Relaxed structures from a DFT study of the reaction Ga (adatom) + Al (top layer) → Ga (top layer) + Al (adatom) (incorporation of an adatom) on clean AlN(10-10)

They can include metastable forms and reference structures, such as a clean host or a free molecule. Learned potentials proposed many of the starting structures, and made any amorphous part.

A slab (Al48GaH16N48, net moment 1 μB), relaxed in r2SCAN+rVV10 with the first 48 atoms held:
113
Lattice="12.4152 0 0 0 9.9456 0 0 0 22.5" pbc="T T F"
H 0 4.48 6
H 3.104 4.48 6
H 6.208 4.48 6
H 9.311 4.48 6
H 0 9.453 6
H 3.104 9.453 6
H 6.208 9.453 6
H 9.311 9.453 6
H 0 2.213 6.542
H 3.104 2.213 6.542
H 6.208 2.213 6.542
H 9.311 2.213 6.542
H 0 7.186 6.542
H 3.104 7.186 6.542
H 6.208 7.186 6.542
H 9.311 7.186 6.542
Al 0 0 7.501
Al 3.104 0 7.501
Al 6.208 0 7.501
Al 9.311 0 7.501
N 0 1.898 7.501
N 3.104 1.898 7.501
N 6.208 1.898 7.501
N 9.311 1.898 7.501
Al 0 4.973 7.501
Al 3.104 4.973 7.501
Al 6.208 4.973 7.501
Al 9.311 4.973 7.501
N 0 6.871 7.501
N 3.104 6.871 7.501
N 6.208 6.871 7.501
N 9.311 6.871 7.501
Al 1.552 2.486 8.397
Al 4.656 2.486 8.397
Al 7.76 2.486 8.397
Al 10.863 2.486 8.397
N 1.552 4.385 8.397
N 4.656 4.385 8.397
N 7.76 4.385 8.397
N 10.863 4.385 8.397
Al 1.552 7.459 8.397
Al 4.656 7.459 8.397
Al 7.76 7.459 8.397
Al 10.863 7.459 8.397
N 1.552 9.357 8.397
N 4.656 9.357 8.397
N 7.76 9.357 8.397
N 10.863 9.357 8.397
N 1.552 1.875 10.181
N 4.664 1.878 10.182
N 7.76 1.875 10.174
N 10.855 1.878 10.182
Al 1.552 4.935 10.197
Al 4.656 4.934 10.196
Al 7.76 4.935 10.195
Al 10.863 4.934 10.196
N 1.552 6.849 10.179
N 4.653 6.848 10.177
N 7.76 6.847 10.175
N 10.866 6.848 10.177
Al 1.552 9.912 10.201
Al 4.656 9.917 10.194
Al 7.76 9.92 10.186
Al 10.863 9.917 10.194
Al 6.207 7.442 11.039
Al 9.312 7.442 11.039
Al 0 7.455 11.046
Al 3.104 7.455 11.046
Al 3.109 2.48 11.051
Al 6.225 2.49 11.069
Al 9.294 2.49 11.069
Al 12.41 2.48 11.051
N 0.001 4.365 11.086
N 3.103 4.365 11.086
N 6.208 4.374 11.082
N 9.311 4.374 11.082
N 3.108 9.34 11.094
N 6.217 9.329 11.085
N 9.302 9.329 11.085
N 12.411 9.34 11.094
N 3.106 1.851 12.891
N 6.219 1.856 12.877
N 9.3 1.856 12.877
N 12.413 1.851 12.891
N -0.001 6.826 12.88
N 3.105 6.826 12.88
N 6.207 6.827 12.877
N 9.313 6.827 12.877
Al 6.181 9.919 12.907
Al 9.338 9.919 12.907
Al 3.107 4.921 12.957
Al 6.221 4.904 12.957
Al 9.298 4.904 12.957
Al 12.412 4.921 12.957
Al -0.001 9.899 12.97
Al 3.105 9.899 12.97
Al 1.552 2.596 13.53
Al 4.67 2.591 13.527
Al 10.849 2.591 13.527
Al 7.76 7.512 13.531
Al 1.552 7.559 13.527
Al 4.655 7.558 13.526
Al 10.864 7.557 13.526
N 1.552 4.346 13.724
N 4.658 4.343 13.72
N 7.76 4.345 13.726
N 10.861 4.343 13.72
N 1.552 9.308 13.733
N 4.671 9.311 13.734
N 10.848 9.311 13.734
Al 7.759 2.544 13.784
N 7.76 9.303 13.757
Ga 7.761 0.336 15.577

A slab (Al48GaH16N48, net moment 1 μB), relaxed in r2SCAN+rVV10 with the first 48 atoms held:
113
Lattice="12.4152 0 0 0 9.9456 0 0 0 22.5" pbc="T T F"
H 0 4.48 6
H 3.104 4.48 6
H 6.208 4.48 6
H 9.311 4.48 6
H 0 9.453 6
H 3.104 9.453 6
H 6.208 9.453 6
H 9.311 9.453 6
H 0 2.213 6.542
H 3.104 2.213 6.542
H 6.208 2.213 6.542
H 9.311 2.213 6.542
H 0 7.186 6.542
H 3.104 7.186 6.542
H 6.208 7.186 6.542
H 9.311 7.186 6.542
Al 0 0 7.501
Al 3.104 0 7.501
Al 6.208 0 7.501
Al 9.311 0 7.501
N 0 1.898 7.501
N 3.104 1.898 7.501
N 6.208 1.898 7.501
N 9.311 1.898 7.501
Al 0 4.973 7.501
Al 3.104 4.973 7.501
Al 6.208 4.973 7.501
Al 9.311 4.973 7.501
N 0 6.871 7.501
N 3.104 6.871 7.501
N 6.208 6.871 7.501
N 9.311 6.871 7.501
Al 1.552 2.486 8.397
Al 4.656 2.486 8.397
Al 7.76 2.486 8.397
Al 10.863 2.486 8.397
N 1.552 4.385 8.397
N 4.656 4.385 8.397
N 7.76 4.385 8.397
N 10.863 4.385 8.397
Al 1.552 7.459 8.397
Al 4.656 7.459 8.397
Al 7.76 7.459 8.397
Al 10.863 7.459 8.397
N 1.552 9.357 8.397
N 4.656 9.357 8.397
N 7.76 9.357 8.397
N 10.863 9.357 8.397
N 1.552 1.877 10.182
N 4.659 1.879 10.18
N 7.76 1.874 10.172
N 10.859 1.879 10.181
Al 1.552 4.936 10.202
Al 4.653 4.936 10.192
Al 7.76 4.941 10.186
Al 10.866 4.936 10.193
N 1.552 6.847 10.181
N 4.657 6.847 10.18
N 7.76 6.848 10.178
N 10.862 6.847 10.18
Al 1.552 9.911 10.197
Al 4.655 9.914 10.196
Al 7.76 9.913 10.195
Al 10.864 9.914 10.196
Al -0.001 7.454 11.05
Al 3.105 7.454 11.05
Al 6.209 7.462 11.045
Al 9.309 7.461 11.046
Al 3.108 2.48 11.051
Al 6.22 2.473 11.059
Al 9.298 2.473 11.061
Al 12.411 2.48 11.051
N 3.107 4.365 11.095
N 6.212 4.363 11.075
N 9.307 4.363 11.077
N 12.412 4.366 11.095
N 0 9.339 11.087
N 3.104 9.339 11.087
N 6.207 9.341 11.083
N 9.312 9.341 11.083
N 3.108 1.854 12.889
N 6.215 1.858 12.874
N 9.303 1.859 12.878
N 12.412 1.854 12.889
Al 6.188 4.925 12.898
Al 9.331 4.925 12.903
N 3.107 6.82 12.888
N 6.212 6.82 12.88
N 9.306 6.82 12.881
N 12.412 6.82 12.887
Al 3.107 4.92 12.97
Al 12.412 4.92 12.97
Al -0.001 9.896 12.96
Al 3.105 9.896 12.96
Al 6.205 9.905 12.952
Al 9.314 9.906 12.954
Al 1.552 2.588 13.532
Al 4.669 2.578 13.537
Al 10.851 2.579 13.537
Al 1.552 7.562 13.53
Al 4.66 7.564 13.53
Al 7.759 7.572 13.543
Al 10.86 7.565 13.53
Al 7.758 2.478 13.723
N 1.552 4.338 13.735
N 4.675 4.336 13.733
N 7.758 4.34 13.692
N 10.846 4.337 13.733
N 1.552 9.312 13.724
N 4.658 9.313 13.721
N 7.759 9.322 13.709
N 10.862 9.313 13.722
Ga 7.714 4.381 15.707

A slab (Al48GaH16N48, net moment 1 μB), relaxed in r2SCAN+rVV10 with the first 48 atoms held:
113
Lattice="12.4152 0 0 0 9.9456 0 0 0 22.5" pbc="T T F"
H 0 4.48 6
H 3.104 4.48 6
H 6.208 4.48 6
H 9.311 4.48 6
H 0 9.453 6
H 3.104 9.453 6
H 6.208 9.453 6
H 9.311 9.453 6
H 0 2.213 6.542
H 3.104 2.213 6.542
H 6.208 2.213 6.542
H 9.311 2.213 6.542
H 0 7.186 6.542
H 3.104 7.186 6.542
H 6.208 7.186 6.542
H 9.311 7.186 6.542
Al 0 0 7.501
Al 3.104 0 7.501
Al 6.208 0 7.501
Al 9.311 0 7.501
N 0 1.898 7.501
N 3.104 1.898 7.501
N 6.208 1.898 7.501
N 9.311 1.898 7.501
Al 0 4.973 7.501
Al 3.104 4.973 7.501
Al 6.208 4.973 7.501
Al 9.311 4.973 7.501
N 0 6.871 7.501
N 3.104 6.871 7.501
N 6.208 6.871 7.501
N 9.311 6.871 7.501
Al 1.552 2.486 8.397
Al 4.656 2.486 8.397
Al 7.76 2.486 8.397
Al 10.863 2.486 8.397
N 1.552 4.385 8.397
N 4.656 4.385 8.397
N 7.76 4.385 8.397
N 10.863 4.385 8.397
Al 1.552 7.459 8.397
Al 4.656 7.459 8.397
Al 7.76 7.459 8.397
Al 10.863 7.459 8.397
N 1.552 9.357 8.397
N 4.656 9.357 8.397
N 7.76 9.357 8.397
N 10.863 9.357 8.397
N 1.561 1.879 10.18
N 4.656 1.876 10.173
N 7.75 1.879 10.18
N 10.863 1.874 10.181
Al 1.553 4.931 10.197
Al 4.656 4.933 10.196
Al 7.759 4.931 10.197
Al 10.863 4.935 10.197
N 1.549 6.847 10.176
N 4.656 6.845 10.173
N 7.762 6.847 10.176
N 10.863 6.85 10.179
Al 1.553 9.92 10.194
Al 4.656 9.924 10.183
Al 7.759 9.92 10.194
Al 10.863 9.912 10.202
Al 3.103 7.44 11.035
Al 6.208 7.44 11.035
Al 0 7.456 11.044
Al 9.312 7.456 11.044
Al 0.006 2.478 11.05
Al 3.126 2.49 11.079
Al 6.185 2.49 11.079
Al 9.306 2.478 11.05
N -0.001 4.364 11.087
N 3.106 4.375 11.087
N 6.206 4.375 11.088
N 9.312 4.364 11.087
N 0.006 9.341 11.097
N 3.117 9.326 11.087
N 6.195 9.326 11.087
N 9.305 9.341 11.097
N 3.085 1.849 12.863
N 6.227 1.849 12.863
N 9.316 1.853 12.892
N 12.411 1.853 12.892
N 0 6.827 12.877
N 3.1 6.835 12.871
N 6.211 6.835 12.871
N 9.312 6.827 12.876
Al 3.062 9.927 12.895
Al 6.25 9.927 12.895
Al 0.002 4.923 12.956
Al 3.112 4.908 12.957
Al 6.2 4.908 12.957
Al 9.31 4.923 12.956
Al 0 9.901 12.975
Al 9.312 9.901 12.975
Al 1.559 2.596 13.522
Al 7.752 2.596 13.522
Al 10.863 2.602 13.531
Al 4.656 7.49 13.538
Al 1.548 7.556 13.524
Al 7.764 7.556 13.524
Al 10.863 7.558 13.526
N 1.551 4.348 13.723
N 7.76 4.348 13.723
N 10.863 4.352 13.726
N 1.568 9.307 13.742
N 7.744 9.307 13.742
N 10.863 9.306 13.738
N 4.656 4.42 13.763
N 4.656 9.3 13.798
Ga 4.656 2.558 13.975
Al 4.655 0.338 15.416

A slab (Al48GaH16N48, net moment 1 μB), relaxed in r2SCAN+rVV10 with the first 48 atoms held:
113
Lattice="12.4152 0 0 0 9.9456 0 0 0 22.5" pbc="T T F"
H 0 4.48 6
H 3.104 4.48 6
H 6.208 4.48 6
H 9.311 4.48 6
H 0 9.453 6
H 3.104 9.453 6
H 6.208 9.453 6
H 9.311 9.453 6
H 0 2.213 6.542
H 3.104 2.213 6.542
H 6.208 2.213 6.542
H 9.311 2.213 6.542
H 0 7.186 6.542
H 3.104 7.186 6.542
H 6.208 7.186 6.542
H 9.311 7.186 6.542
Al 0 0 7.501
Al 3.104 0 7.501
Al 6.208 0 7.501
Al 9.311 0 7.501
N 0 1.898 7.501
N 3.104 1.898 7.501
N 6.208 1.898 7.501
N 9.311 1.898 7.501
Al 0 4.973 7.501
Al 3.104 4.973 7.501
Al 6.208 4.973 7.501
Al 9.311 4.973 7.501
N 0 6.871 7.501
N 3.104 6.871 7.501
N 6.208 6.871 7.501
N 9.311 6.871 7.501
Al 1.552 2.486 8.397
Al 4.656 2.486 8.397
Al 7.76 2.486 8.397
Al 10.863 2.486 8.397
N 1.552 4.385 8.397
N 4.656 4.385 8.397
N 7.76 4.385 8.397
N 10.863 4.385 8.397
Al 1.552 7.459 8.397
Al 4.656 7.459 8.397
Al 7.76 7.459 8.397
Al 10.863 7.459 8.397
N 1.552 9.357 8.397
N 4.656 9.357 8.397
N 7.76 9.357 8.397
N 10.863 9.357 8.397
N 1.55 1.876 10.171
N 4.646 1.879 10.184
N 7.761 1.875 10.181
N 10.873 1.878 10.181
Al 1.552 4.935 10.195
Al 4.656 4.934 10.198
Al 7.76 4.934 10.197
Al 10.863 4.934 10.197
N 1.552 6.846 10.174
N 4.657 6.848 10.178
N 7.76 6.849 10.179
N 10.862 6.848 10.178
Al 1.552 9.921 10.183
Al 4.657 9.918 10.193
Al 7.76 9.913 10.201
Al 10.863 9.917 10.193
Al 0.001 7.439 11.041
Al 3.102 7.443 11.039
Al 6.208 7.458 11.044
Al 9.312 7.455 11.047
Al 0.019 2.493 11.07
Al 3.083 2.491 11.07
Al 6.204 2.477 11.052
Al 9.318 2.479 11.052
N 0.001 4.376 11.083
N 3.104 4.374 11.088
N 6.208 4.363 11.09
N 9.311 4.364 11.087
N 0.01 9.327 11.082
N 3.093 9.328 11.081
N 6.204 9.341 11.093
N 9.316 9.34 11.095
N 3.058 1.845 12.867
N 6.232 1.839 12.883
N 0.008 1.857 12.872
N 9.318 1.85 12.893
N 0.001 6.826 12.88
N 3.095 6.833 12.875
N 6.212 6.831 12.875
N 9.314 6.825 12.88
Al 3.141 9.916 12.895
Al 12.379 9.925 12.891
Al 0.014 4.901 12.96
Al 3.071 4.916 12.956
Al 6.221 4.934 12.952
Al 9.317 4.921 12.957
Al 6.207 9.893 12.975
Al 9.312 9.899 12.972
Al 7.769 2.596 13.538
Al 10.88 2.59 13.532
Al 4.656 7.544 13.529
Al 7.763 7.559 13.53
Al 10.864 7.554 13.53
Ga 4.636 2.625 13.558
Al 1.548 7.5 13.556
N 1.549 4.339 13.734
N 7.763 4.346 13.727
N 10.866 4.342 13.721
N 4.653 4.426 13.744
N 4.638 9.297 13.727
N 7.762 9.306 13.737
N 10.882 9.309 13.731
Al 1.539 2.533 13.826
N 1.549 9.304 13.761
Al 1.539 0.22 15.469

A slab (Al48GaH16N48, net moment 1 μB), relaxed in r2SCAN+rVV10 with the first 48 atoms held:
113
Lattice="12.4152 0 0 0 9.9456 0 0 0 22.5" pbc="T T F"
H 0 4.48 6
H 3.104 4.48 6
H 6.208 4.48 6
H 9.311 4.48 6
H 0 9.453 6
H 3.104 9.453 6
H 6.208 9.453 6
H 9.311 9.453 6
H 0 2.213 6.542
H 3.104 2.213 6.542
H 6.208 2.213 6.542
H 9.311 2.213 6.542
H 0 7.186 6.542
H 3.104 7.186 6.542
H 6.208 7.186 6.542
H 9.311 7.186 6.542
Al 0 0 7.501
Al 3.104 0 7.501
Al 6.208 0 7.501
Al 9.311 0 7.501
N 0 1.898 7.501
N 3.104 1.898 7.501
N 6.208 1.898 7.501
N 9.311 1.898 7.501
Al 0 4.973 7.501
Al 3.104 4.973 7.501
Al 6.208 4.973 7.501
Al 9.311 4.973 7.501
N 0 6.871 7.501
N 3.104 6.871 7.501
N 6.208 6.871 7.501
N 9.311 6.871 7.501
Al 1.552 2.486 8.397
Al 4.656 2.486 8.397
Al 7.76 2.486 8.397
Al 10.863 2.486 8.397
N 1.552 4.385 8.397
N 4.656 4.385 8.397
N 7.76 4.385 8.397
N 10.863 4.385 8.397
Al 1.552 7.459 8.397
Al 4.656 7.459 8.397
Al 7.76 7.459 8.397
Al 10.863 7.459 8.397
N 1.552 9.357 8.397
N 4.656 9.357 8.397
N 7.76 9.357 8.397
N 10.863 9.357 8.397
N 1.544 1.875 10.172
N 4.662 1.876 10.174
N 7.756 1.873 10.186
N 10.867 1.872 10.187
Al 1.546 4.942 10.189
Al 4.662 4.943 10.19
Al 7.758 4.941 10.201
Al 10.865 4.942 10.201
N 1.541 6.846 10.159
N 4.667 6.846 10.16
N 7.751 6.856 10.196
N 10.873 6.857 10.197
Al 1.535 9.917 10.172
Al 4.672 9.917 10.172
Al 7.754 9.904 10.214
Al 10.869 9.903 10.214
Al 3.103 2.5 11.014
Al 3.103 7.436 11.008
N 3.104 9.327 11.004
Al 0.003 2.483 11.062
Al 6.204 2.481 11.063
Al 9.312 2.479 11.057
N 0.001 4.371 11.095
N 3.104 4.363 11.057
N 6.206 4.37 11.099
N 9.311 4.367 11.091
Al 0.025 7.448 11.086
Al 6.184 7.452 11.082
Al 9.312 7.454 11.064
N 0.023 9.338 11.121
N 6.185 9.339 11.12
N 9.311 9.339 11.107
Al 3.105 9.927 12.748
N 3.076 1.851 12.815
N 3.097 6.808 12.752
N 0.015 1.837 12.907
N 6.214 1.825 12.898
N 9.315 1.847 12.899
Al 3.087 4.941 12.906
N 9.313 6.83 12.905
N 0.046 6.85 12.939
N 6.166 6.857 12.933
Al 0.008 4.939 12.971
Al 9.314 4.923 12.965
Al 6.215 4.953 12.965
Al 0.037 9.88 12.994
Al 6.169 9.875 12.997
Al 9.312 9.89 12.986
Al 1.562 2.598 13.547
Al 7.76 2.587 13.544
Al 10.872 2.587 13.539
Ga 4.636 2.633 13.582
Al 7.747 7.559 13.554
Al 10.88 7.557 13.554
N 1.564 4.347 13.712
N 7.756 4.339 13.724
N 10.869 4.339 13.723
N 4.641 4.432 13.734
Al 4.549 7.447 13.698
Al 1.655 7.46 13.705
N 7.74 9.312 13.749
N 10.885 9.311 13.747
N 1.671 9.318 13.761
N 4.535 9.306 13.755
Al 3.112 9.17 15.242

A slab (Al48GaH16N48, net moment 1 μB), relaxed in r2SCAN+rVV10 with the first 48 atoms held:
113
Lattice="12.4152 0 0 0 9.9456 0 0 0 22.5" pbc="T T F"
H 0 4.48 6
H 3.104 4.48 6
H 6.208 4.48 6
H 9.311 4.48 6
H 0 9.453 6
H 3.104 9.453 6
H 6.208 9.453 6
H 9.311 9.453 6
H 0 2.213 6.542
H 3.104 2.213 6.542
H 6.208 2.213 6.542
H 9.311 2.213 6.542
H 0 7.186 6.542
H 3.104 7.186 6.542
H 6.208 7.186 6.542
H 9.311 7.186 6.542
Al 0 0 7.501
Al 3.104 0 7.501
Al 6.208 0 7.501
Al 9.311 0 7.501
N 0 1.898 7.501
N 3.104 1.898 7.501
N 6.208 1.898 7.501
N 9.311 1.898 7.501
Al 0 4.973 7.501
Al 3.104 4.973 7.501
Al 6.208 4.973 7.501
Al 9.311 4.973 7.501
N 0 6.871 7.501
N 3.104 6.871 7.501
N 6.208 6.871 7.501
N 9.311 6.871 7.501
Al 1.552 2.486 8.397
Al 4.656 2.486 8.397
Al 7.76 2.486 8.397
Al 10.863 2.486 8.397
N 1.552 4.385 8.397
N 4.656 4.385 8.397
N 7.76 4.385 8.397
N 10.863 4.385 8.397
Al 1.552 7.459 8.397
Al 4.656 7.459 8.397
Al 7.76 7.459 8.397
Al 10.863 7.459 8.397
N 1.552 9.357 8.397
N 4.656 9.357 8.397
N 7.76 9.357 8.397
N 10.863 9.357 8.397
N 1.556 1.875 10.172
N 4.651 1.873 10.188
N 7.765 1.873 10.186
N 10.857 1.875 10.173
Al 1.558 4.942 10.189
Al 4.654 4.942 10.203
Al 7.761 4.941 10.201
Al 10.857 4.943 10.189
N 1.562 6.846 10.16
N 10.853 6.846 10.161
N 4.647 6.857 10.197
N 7.769 6.856 10.196
Al 1.568 9.917 10.171
Al 4.65 9.904 10.214
Al 7.765 9.904 10.214
Al 10.847 9.916 10.171
Al 0 2.503 11.015
Al 0 7.433 11.012
N 0 9.327 11.006
Al 3.099 2.481 11.063
Al 6.209 2.476 11.057
Al 9.316 2.484 11.062
N 0 4.365 11.054
N 3.103 4.369 11.099
N 6.207 4.365 11.095
N 9.312 4.371 11.095
Al 9.336 7.449 11.085
Al 3.079 7.452 11.082
Al 6.209 7.457 11.061
N 3.081 9.339 11.119
N 6.208 9.34 11.105
N 9.334 9.338 11.121
Al 0 9.934 12.745
N 12.411 1.862 12.825
N 12.414 6.801 12.757
N 3.055 1.825 12.899
N 6.235 1.836 12.89
N 9.335 1.837 12.907
Al 12.413 4.927 12.912
N 6.215 6.837 12.899
N 3.05 6.857 12.932
N 9.359 6.85 12.938
Al 6.225 4.938 12.96
Al 9.323 4.939 12.971
Al 3.078 4.954 12.965
Al 3.069 9.874 12.996
Al 6.206 9.885 12.99
Al 9.348 9.882 12.993
Al 7.778 2.587 13.545
Al 10.883 2.598 13.547
Al 1.522 2.598 13.554
Ga 4.645 2.624 13.564
Al 4.639 7.545 13.553
Al 7.78 7.559 13.554
N 1.535 4.348 13.712
N 7.769 4.339 13.725
N 10.877 4.347 13.711
N 4.65 4.424 13.746
Al 1.443 7.461 13.698
Al 10.968 7.458 13.699
N 4.634 9.299 13.742
N 7.784 9.312 13.749
N 1.429 9.317 13.758
N 10.983 9.317 13.756
Al 12.411 9.18 15.241

A slab (Al48GaH16N48, net moment 1 μB), relaxed in r2SCAN+rVV10 with the first 48 atoms held:
113
Lattice="12.4152 0 0 0 9.9456 0 0 0 22.5" pbc="T T F"
H 0 4.48 6
H 3.104 4.48 6
H 6.208 4.48 6
H 9.311 4.48 6
H 0 9.453 6
H 3.104 9.453 6
H 6.208 9.453 6
H 9.311 9.453 6
H 0 2.213 6.542
H 3.104 2.213 6.542
H 6.208 2.213 6.542
H 9.311 2.213 6.542
H 0 7.186 6.542
H 3.104 7.186 6.542
H 6.208 7.186 6.542
H 9.311 7.186 6.542
Al 0 0 7.501
Al 3.104 0 7.501
Al 6.208 0 7.501
Al 9.311 0 7.501
N 0 1.898 7.501
N 3.104 1.898 7.501
N 6.208 1.898 7.501
N 9.311 1.898 7.501
Al 0 4.973 7.501
Al 3.104 4.973 7.501
Al 6.208 4.973 7.501
Al 9.311 4.973 7.501
N 0 6.871 7.501
N 3.104 6.871 7.501
N 6.208 6.871 7.501
N 9.311 6.871 7.501
Al 1.552 2.486 8.397
Al 4.656 2.486 8.397
Al 7.76 2.486 8.397
Al 10.863 2.486 8.397
N 1.552 4.385 8.397
N 4.656 4.385 8.397
N 7.76 4.385 8.397
N 10.863 4.385 8.397
Al 1.552 7.459 8.397
Al 4.656 7.459 8.397
Al 7.76 7.459 8.397
Al 10.863 7.459 8.397
N 1.552 9.357 8.397
N 4.656 9.357 8.397
N 7.76 9.357 8.397
N 10.863 9.357 8.397
N 1.566 1.887 10.195
N 4.645 1.873 10.16
N 7.767 1.878 10.164
N 10.861 1.883 10.191
Al 1.558 4.927 10.214
Al 4.638 4.942 10.175
Al 7.772 4.941 10.172
Al 10.857 4.931 10.216
N 1.552 6.842 10.182
N 4.651 6.847 10.174
N 7.766 6.845 10.171
N 10.858 6.844 10.187
Al 1.556 9.92 10.201
Al 4.648 9.917 10.19
Al 7.763 9.919 10.189
Al 10.865 9.913 10.2
Al 6.191 2.456 11.027
N 6.208 4.352 11.015
Al 6.21 7.479 11.01
Al 0.009 2.479 11.063
Al 3.138 2.473 11.104
Al 9.299 2.478 11.061
N 3.126 4.363 11.121
N 9.283 4.368 11.134
N 12.412 4.365 11.109
Al 0.001 7.452 11.054
Al 3.101 7.461 11.052
Al 9.308 7.452 11.057
N 0.001 9.34 11.09
N 3.103 9.345 11.091
N 6.209 9.339 11.054
N 9.311 9.339 11.091
Al 6.205 4.966 12.75
N 6.215 1.826 12.77
N 6.234 6.84 12.823
N 0.004 1.859 12.905
N 3.131 1.867 12.93
N 9.295 1.876 12.909
N 3.103 6.815 12.88
N 9.287 6.808 12.914
N 12.409 6.819 12.894
Al 6.198 9.903 12.918
Al 3.13 4.917 12.984
Al 9.267 4.908 13.017
Al 12.413 4.919 12.986
Al 0.005 9.897 12.966
Al 3.113 9.909 12.977
Al 9.311 9.91 12.959
Al 10.862 2.59 13.547
Al 4.666 7.541 13.512
Al 1.555 7.559 13.532
Al 7.749 7.602 13.525
Al 10.855 7.56 13.537
Al 7.689 2.493 13.568
Al 1.573 2.585 13.561
N 1.568 4.343 13.748
N 1.555 9.308 13.726
N 4.669 9.285 13.695
N 7.752 9.346 13.716
N 10.858 9.312 13.719
N 7.614 4.308 13.815
N 10.837 4.342 13.757
N 4.761 4.481 13.778
Ga 4.736 2.418 13.962
Al 6.023 4.218 15.223

A slab (Al48GaH16N48, net moment 1 μB), relaxed in r2SCAN+rVV10 with the first 48 atoms held:
113
Lattice="12.4152 0 0 0 9.9456 0 0 0 22.5" pbc="T T F"
H 0 4.48 6
H 3.104 4.48 6
H 6.208 4.48 6
H 9.311 4.48 6
H 0 9.453 6
H 3.104 9.453 6
H 6.208 9.453 6
H 9.311 9.453 6
H 0 2.213 6.542
H 3.104 2.213 6.542
H 6.208 2.213 6.542
H 9.311 2.213 6.542
H 0 7.186 6.542
H 3.104 7.186 6.542
H 6.208 7.186 6.542
H 9.311 7.186 6.542
Al 0 0 7.501
Al 3.104 0 7.501
Al 6.208 0 7.501
Al 9.311 0 7.501
N 0 1.898 7.501
N 3.104 1.898 7.501
N 6.208 1.898 7.501
N 9.311 1.898 7.501
Al 0 4.973 7.501
Al 3.104 4.973 7.501
Al 6.208 4.973 7.501
Al 9.311 4.973 7.501
N 0 6.871 7.501
N 3.104 6.871 7.501
N 6.208 6.871 7.501
N 9.311 6.871 7.501
Al 1.552 2.486 8.397
Al 4.656 2.486 8.397
Al 7.76 2.486 8.397
Al 10.863 2.486 8.397
N 1.552 4.385 8.397
N 4.656 4.385 8.397
N 7.76 4.385 8.397
N 10.863 4.385 8.397
Al 1.552 7.459 8.397
Al 4.656 7.459 8.397
Al 7.76 7.459 8.397
Al 10.863 7.459 8.397
N 1.552 9.357 8.397
N 4.656 9.357 8.397
N 7.76 9.357 8.397
N 10.863 9.357 8.397
N 1.544 1.878 10.164
N 4.666 1.873 10.16
N 7.746 1.887 10.195
N 10.865 1.883 10.19
Al 1.54 4.941 10.173
Al 4.674 4.942 10.176
Al 7.753 4.927 10.214
Al 10.87 4.931 10.216
N 1.545 6.845 10.171
N 4.66 6.847 10.174
N 7.76 6.842 10.182
N 10.868 6.844 10.187
Al 1.548 9.919 10.189
Al 4.663 9.917 10.19
Al 7.756 9.92 10.201
Al 10.861 9.913 10.2
Al 3.121 2.456 11.028
N 3.103 4.352 11.016
Al 3.101 7.479 11.01
Al 0.012 2.479 11.061
Al 6.174 2.472 11.104
Al 9.302 2.479 11.063
N 0.028 4.368 11.134
N 6.185 4.363 11.121
N 9.315 4.365 11.109
Al 0.003 7.452 11.057
Al 6.211 7.461 11.052
Al 9.311 7.452 11.054
N 0.001 9.339 11.091
N 3.102 9.34 11.054
N 6.208 9.345 11.091
N 9.311 9.34 11.09
N 3.098 1.826 12.772
Al 3.106 4.965 12.752
N 3.077 6.84 12.823
N 0.016 1.876 12.908
N 6.18 1.866 12.93
N 9.307 1.859 12.905
N 0.024 6.808 12.914
N 6.209 6.814 12.88
N 9.318 6.819 12.894
Al 3.114 9.904 12.918
Al 0.044 4.908 13.017
Al 6.182 4.917 12.984
Al 9.313 4.919 12.986
Al 0 9.91 12.958
Al 6.198 9.909 12.977
Al 9.307 9.897 12.966
Al 10.864 2.59 13.547
Al 4.645 7.54 13.512
Al 1.563 7.604 13.525
Al 7.756 7.559 13.531
Al 10.871 7.56 13.537
Al 1.622 2.494 13.566
Al 7.738 2.585 13.561
N 7.744 4.342 13.748
N 1.559 9.347 13.715
N 4.642 9.283 13.694
N 7.757 9.307 13.726
N 10.868 9.311 13.719
N 1.698 4.308 13.816
N 10.889 4.342 13.757
N 4.551 4.483 13.779
Ga 4.577 2.416 13.967
Al 3.293 4.221 15.227
